Relaxed surfaces of ThN2 (C2/m)

Miller indices refer to the conventional cell with roughly a = 7.0 Å, b = 4.0 Å, c = 6.9 Å, beta = 96.4°. A slab's termination, or an adsorbate's site, needn't be the most stable one. Unless it was free, the lattice is the bulk crystal's, which may come from another functional.

A (201) slab (24 N and 12 Th atoms), relaxed in RPBE:
36
Lattice="3.9919 0 0 0 16.3066 0 0 0 23.5558" pbc="T T F"
N 0 3.882 8.062
N 1.996 12.035 8.062
Th 1.996 4.917 8.53
N 0 7.046 8.473
Th 0 13.07 8.53
N 1.996 15.199 8.473
N 1.996 0.08 8.761
N 0 8.233 8.761
Th 0 1.978 9.359
Th 1.996 10.131 9.359
N 1.996 3 9.912
N 0 11.153 9.912
N 1.996 5.812 10.737
N 0 13.965 10.737
Th 0 6.944 11.424
Th 1.996 15.097 11.424
N 0 0.657 11.608
N 1.996 8.81 11.608
N 0 1.964 11.948
N 1.996 10.117 11.948
Th 1.996 3.829 12.132
Th 0 11.983 12.132
N 0 4.962 12.819
N 1.996 13.115 12.819
N 0 7.774 13.644
N 1.996 15.927 13.644
Th 0 0.643 14.197
Th 1.996 8.796 14.197
N 1.996 2.54 14.795
N 0 10.693 14.794
Th 0 5.856 15.026
Th 1.996 14.01 15.026
N 1.996 3.728 15.083
N 0 11.881 15.083
N 1.996 6.892 15.494
N 0 15.045 15.494

A (201) slab with H added as an adsorbate (1 H, 48 N and 24 Th atoms, net moment 0.1 μB), relaxed in RPBE with the first 44 atoms held:
73
Lattice="7.9838 0 0 0 16.3066 0 0 0 23.5558" pbc="T T F"
N 0 3.882 6.812
N 3.992 3.882 6.812
N 1.996 12.035 6.812
N 5.988 12.035 6.812
N 0 7.046 7.223
N 3.992 7.046 7.223
N 1.996 15.199 7.223
N 5.988 15.199 7.223
Th 1.996 4.917 7.28
Th 5.988 4.917 7.28
Th 0 13.07 7.28
Th 3.992 13.07 7.28
N 1.996 0.08 7.511
N 5.988 0.08 7.511
N 0 8.233 7.511
N 3.992 8.233 7.511
Th 0 1.978 8.109
Th 3.992 1.978 8.109
Th 1.996 10.131 8.109
Th 5.988 10.131 8.109
N 1.996 3 8.662
N 5.988 3 8.662
N 0 11.153 8.662
N 3.992 11.153 8.662
N 1.996 5.812 9.487
N 5.988 5.812 9.487
N 0 13.965 9.487
N 3.992 13.965 9.487
Th 0 6.944 10.174
Th 3.992 6.944 10.174
Th 1.996 15.097 10.174
Th 5.988 15.097 10.174
N 0 0.657 10.358
N 3.992 0.657 10.358
N 1.996 8.81 10.358
N 5.988 8.81 10.358
N 0 1.964 10.698
N 3.992 1.964 10.698
N 1.996 10.117 10.698
N 5.988 10.117 10.698
Th 1.996 3.829 10.882
Th 5.988 3.829 10.882
Th 0 11.983 10.882
Th 3.992 11.983 10.882
N 0 4.965 11.568
N 3.992 4.967 11.555
N 1.998 13.129 11.565
N 5.986 13.129 11.565
N 3.991 7.783 12.389
N 7.983 7.786 12.393
N 1.951 15.898 12.428
N 6.033 15.899 12.428
Th 3.992 0.638 12.922
Th 0 0.736 12.904
Th 2.001 8.821 12.95
Th 5.981 8.821 12.95
N 1.947 2.524 13.501
N 6.032 2.524 13.502
N 0 10.765 13.495
N 3.992 10.751 13.49
Th 2.044 13.949 13.746
Th 5.94 13.949 13.747
N 2.067 3.713 13.805
N 5.923 3.713 13.806
Th 3.991 5.857 13.77
Th 7.983 5.879 13.771
N 0 11.968 13.797
N 3.991 11.969 13.768
N 1.995 6.908 14.245
N 5.987 6.908 14.245
N 3.992 15.02 14.221
N 0 15.124 14.512
H 0 15.364 15.518
